Hexagonal CuBe4As3 from first principles

CuBe4As3 was modelled from CuZn4As3 (P-6m2; itself a randomly generated crystal) by replacing Zn by Be.

PBEsol: plane-wave DFT (GPAW), gave the structure
PET-OMat-S: machine-learned potential, relaxed for itself

Computing times, on virtual CPUs of a shared server
Method | k-points | One run
PBEsol (GPAW) | 11×11×5 | 72 s on 2 CPUs
PET-OMat-S | n/a | under 1 s on 1 CPU
One run is the wall time to compute the 8-atom cell from scratch, at fixed geometry with those k-points, plus any analysis of its bands, orbitals and charges, which differs between methods.

A machine-learned potential finds that this structure, once disturbed, distorts and gains at least 390 meV per atom. The density of states is a broadened average over interpolated bands, and can be 20% or more from the value at the Fermi level itself.

The crystal is hexagonal (P-6m2). Its primitive cell in extended XYZ format, in Å:
8
Lattice="4.0859 0 0 -2.0429 3.5385 0 0 0 7.9756" pbc="T T T"
Cu 2.043 1.179 3.988
Be 0 0 0
Be 0 2.359 1.476
Be 0 0 3.988
Be 0 2.359 6.5
As 2.043 1.179 1.257
As 0 2.359 3.988
As 2.043 1.179 6.718

At 0 K, PET-OMat-S finds it unstable, with imaginary vibration at the zone centre (down to 187i cm⁻¹). In PBEsol it is unstable against its elements.

Property | Method and value
Formation energy (eV/atom) | PBEsol gives 0.363, PET-OMat-S gives 0.374
Volume per atom (Å³) | PBEsol gives 14.41, PET-OMat-S gives 14.74
Density of states at E_F (states/eV per atom) | PBEsol gives 0.33

It has no band gap in PBEsol.